Relaxed structures: Im-3m Li(100) on P42/mnm RuO2(110)

8 cells of Li(100) on 5 of RuO2(110), with [001] along [1-11]; the film is strained by +1.7% and +0.1% in the plane and −1.2% along its normal. The learned potential PET-MAD placed the film on the substrate, for up to three pairs of terminations. DFT then relaxed up to 6 Å on each side of the interface, with the rest of the substrate held and the rest of the film rigid, and the same atoms of each slab alone.

The interface (Li56O80Ru40), relaxed in r2SCAN+rVV10:
176
Lattice="3.1103 6.3195 0 -12.441 6.3195 0 0 0 35.84" pbc="T T F"
O -0.004 0.005 6.646
O -9.335 6.324 6.646
O -6.225 6.324 6.646
O -3.115 6.324 6.646
O -0.004 6.324 6.646
Ru -10.888 6.321 7.738
Ru -7.778 6.321 7.738
Ru -4.668 6.321 7.738
Ru -1.557 6.321 7.738
Ru 1.553 6.32 7.738
O -1.554 1.961 7.77
O -7.773 4.363 7.769
O -4.663 4.363 7.769
O -1.553 4.363 7.769
O 1.558 4.363 7.769
O -10.885 8.28 7.77
O -7.775 8.28 7.77
O -4.664 8.28 7.77
O -1.554 8.28 7.77
O -7.773 10.682 7.769
Ru -6.218 3.162 7.914
Ru -3.108 3.162 7.914
Ru 0.002 3.162 7.914
Ru -9.329 9.482 7.914
Ru -6.218 9.482 7.914
O 0.002 0.001 9.028
O -9.329 6.321 9.028
O -6.219 6.321 9.028
O -3.109 6.321 9.028
O 0.002 6.321 9.028
O -3.111 3.159 9.783
O -0.001 3.159 9.783
O -9.332 9.479 9.783
O -6.222 9.479 9.783
O -3.111 9.479 9.783
Ru 0.001 0.002 10.968
O -1.554 1.221 10.982
Ru -4.666 3.16 10.998
Ru -1.555 3.16 10.998
Ru 1.555 3.16 10.998
O -7.774 5.1 10.984
O -4.664 5.1 10.984
O -1.553 5.1 10.984
O 1.557 5.1 10.984
Ru -9.329 6.322 10.968
Ru -6.219 6.322 10.968
Ru -3.109 6.322 10.968
Ru 0.001 6.322 10.968
O -10.885 7.54 10.982
O -7.774 7.54 10.982
O -4.664 7.54 10.982
O -1.554 7.54 10.982
Ru -7.776 9.48 10.998
Ru -4.666 9.48 10.998
O -7.774 11.42 10.984
O -6.22 3.16 12.217
O -3.11 3.16 12.217
O 0 3.16 12.217
O -9.331 9.479 12.217
O -6.221 9.479 12.217
O 0 0 12.918
O -9.331 6.319 12.918
O -6.221 6.319 12.918
O -3.11 6.319 12.918
O 0 6.319 12.918
O -1.551 1.931 14.133
Ru -3.113 3.162 14.135
Ru 0.002 3.158 14.15
Ru -10.887 6.323 14.149
Ru -7.782 6.324 14.148
Ru -1.552 6.321 14.148
Ru 1.555 6.326 14.144
O -7.765 8.248 14.149
O -1.55 8.249 14.13
O -10.877 8.252 14.145
O -7.78 4.384 14.185
O -4.678 4.39 14.181
O -1.562 4.39 14.167
O 1.554 4.391 14.174
Ru -4.666 6.322 14.155
O -4.655 8.243 14.153
Ru -9.324 9.476 14.16
Ru -6.214 9.468 14.165
Ru -3.109 9.472 14.162
O -7.775 10.706 14.181
O -9.348 6.345 15.35
O 0.005 6.337 15.347
O 0.001 0.036 15.353
O -6.252 6.332 15.352
O -3.082 6.328 15.363
O -3.139 3.113 16.061
O 0.003 3.09 16.085
O -6.174 9.348 16.122
O -9.297 9.4 16.105
O -3.087 9.36 16.122
Ru -1.591 3.108 17.231
Ru -9.208 6.167 17.233
Ru -6.029 6.162 17.222
Ru -4.641 3.078 17.298
O -7.645 4.96 17.284
O -1.634 5.065 17.333
O 1.544 5.068 17.263
Ru -3.224 6.29 17.259
Ru -0.042 6.267 17.274
Ru -10.88 9.459 17.281
Ru -7.731 9.456 17.287
O -7.734 11.373 17.252
Ru -9.305 12.583 17.253
O -1.551 1.165 17.361
O -1.592 7.471 17.385
Ru -4.61 9.345 17.351
O -7.688 7.451 17.6
O -10.785 7.484 17.657
O -4.586 4.974 17.79
O -4.716 7.429 18.1
O -0.061 3.196 18.704
Li -9.127 7.974 18.841
O -3.017 9.415 18.843
O -9.354 9.76 18.839
O -6.162 9.653 18.943
Li -6.456 7.819 18.979
O -3.069 3.041 19.061
Li 1.238 4.629 19.124
Li -7.654 11.033 19.111
Li -1.716 1.628 19.16
Li -7.549 4.47 19.22
Li -1.517 4.478 19.178
Li -1.401 8.011 19.249
Li -11.568 8.056 19.372
Li -4.738 4.264 19.512
Li -3.943 8.079 19.693
Li -9.447 10.008 20.616
Li -6.425 9.562 20.751
Li -2.755 3.036 20.864
Li -8.611 6.357 21.214
Li -0.367 6.168 21.329
Li -0.87 0.445 22.16
Li 0.231 3.511 22.423
Li -3.048 5.534 22.45
Li -5.936 6.895 22.412
Li -7.371 3.809 22.603
Li -7.638 11.6 22.649
Li -1.599 8.49 22.688
Li -9.102 8.516 22.874
Li -2.116 2.947 24.396
Li -5.226 4.527 24.396
Li -8.336 6.107 24.396
Li -0.56 6.107 24.396
Li -11.446 7.687 24.396
Li -3.671 7.687 24.396
Li -6.781 9.267 24.396
Li -9.891 10.846 24.396
Li 0.216 3.738 26.061
Li -2.894 5.318 26.061
Li -6.004 6.898 26.061
Li 1.771 6.898 26.061
Li -9.115 8.478 26.061
Li -1.339 8.478 26.061
Li -4.449 10.058 26.061
Li -7.559 11.638 26.061
Li -2.115 2.952 27.707
Li -5.225 4.532 27.707
Li -8.336 6.112 27.707
Li -0.56 6.112 27.707
Li -11.446 7.692 27.707
Li -3.67 7.692 27.707
Li -6.781 9.272 27.707
Li -9.891 10.852 27.707
Li 0.216 3.742 29.533
Li -2.894 5.322 29.533
Li -6.004 6.902 29.533
Li 1.771 6.902 29.533
Li -9.114 8.482 29.533
Li -1.339 8.482 29.533
Li -4.449 10.062 29.533
Li -7.559 11.642 29.533

The strained slab of Im-3m Li(100) alone (Li56), relaxed in r2SCAN+rVV10:
56
Lattice="3.1103 6.3195 0 -12.441 6.3195 0 0 0 24" pbc="T T F"
Li 0.176 3.692 6.564
Li -2.934 5.272 6.563
Li -6.046 6.85 6.568
Li 1.732 6.851 6.562
Li -9.157 8.431 6.559
Li -1.377 8.431 6.56
Li -4.49 10.009 6.564
Li -7.601 11.59 6.556
Li -2.158 2.899 8.444
Li -5.266 4.476 8.444
Li -8.384 6.059 8.443
Li -0.601 6.061 8.444
Li -11.486 7.637 8.442
Li -3.708 7.64 8.444
Li -6.826 9.223 8.443
Li -9.93 10.8 8.443
Li 0.178 3.687 10.243
Li -2.933 5.267 10.245
Li -6.045 6.848 10.241
Li 1.733 6.847 10.245
Li -9.155 8.427 10.246
Li -1.377 8.427 10.248
Li -4.49 10.007 10.244
Li -7.6 11.587 10.249
Li -2.155 2.895 11.992
Li -5.266 4.475 11.992
Li -8.376 6.055 11.992
Li -0.6 6.055 11.992
Li -11.486 7.635 11.992
Li -3.71 7.635 11.992
Li -6.821 9.215 11.992
Li -9.931 10.794 11.992
Li 0.176 3.686 13.657
Li -2.934 5.266 13.657
Li -6.044 6.846 13.657
Li 1.732 6.846 13.657
Li -9.154 8.426 13.657
Li -1.379 8.426 13.657
Li -4.489 10.006 13.657
Li -7.599 11.586 13.657
Li -2.155 2.901 15.303
Li -5.265 4.481 15.303
Li -8.375 6.06 15.303
Li -0.6 6.06 15.303
Li -11.486 7.64 15.303
Li -3.71 7.64 15.303
Li -6.82 9.22 15.303
Li -9.93 10.8 15.303
Li 0.177 3.691 17.129
Li -2.934 5.271 17.129
Li -6.044 6.85 17.129
Li 1.732 6.85 17.129
Li -9.154 8.43 17.129
Li -1.379 8.43 17.129
Li -4.489 10.01 17.129
Li -7.599 11.59 17.129
